Relaxed structures from a DFT study of gaseous BMe2; name: dimethylboron

They can include metastable forms and fragments. An ion may have rearranged or come apart. Learned potentials proposed many of the starting structures.

The neutral form of BMe2 (1 B, 2 C and 6 H atoms, doublet), relaxed in ωB97X-D3(BJ):
9
pbc="F F F"
B 0.164 0.116 0.693
C -0.432 -1.282 0.364
H -1.523 -1.158 0.438
H -0.159 -2.075 1.062
H -0.221 -1.609 -0.663
C 0.452 1.297 -0.276
H -0.213 1.309 -1.149
H 1.47 1.119 -0.658
H 0.461 2.284 0.19

The cation of BMe2 (1 B, 2 C and 6 H atoms, charge +1, singlet), relaxed in ωB97X-D3(BJ):
9
pbc="F F F"
B 0.001 0 0
C -0.695 0.695 1.106
H -1.494 1.335 0.707
H 0.012 1.321 1.666
H -1.14 -0.037 1.793
C 0.696 -0.695 -1.105
H -0.019 -1.298 -1.682
H 1.164 0.037 -1.778
H 1.476 -1.357 -0.706

The anion of BMe2 (1 B, 2 C and 6 H atoms, charge -1, singlet), relaxed in ωB97X-D3(BJ):
9
pbc="F F F"
B -0.423 0.153 0.892
C -0.814 -1.009 -0.135
H -1.442 -0.494 -0.888
H 0.062 -1.416 -0.682
H -1.406 -1.839 0.257
C 0.756 1.03 0.259
H 0.655 1.163 -0.839
H 0.953 2.001 0.718
H 1.659 0.41 0.418
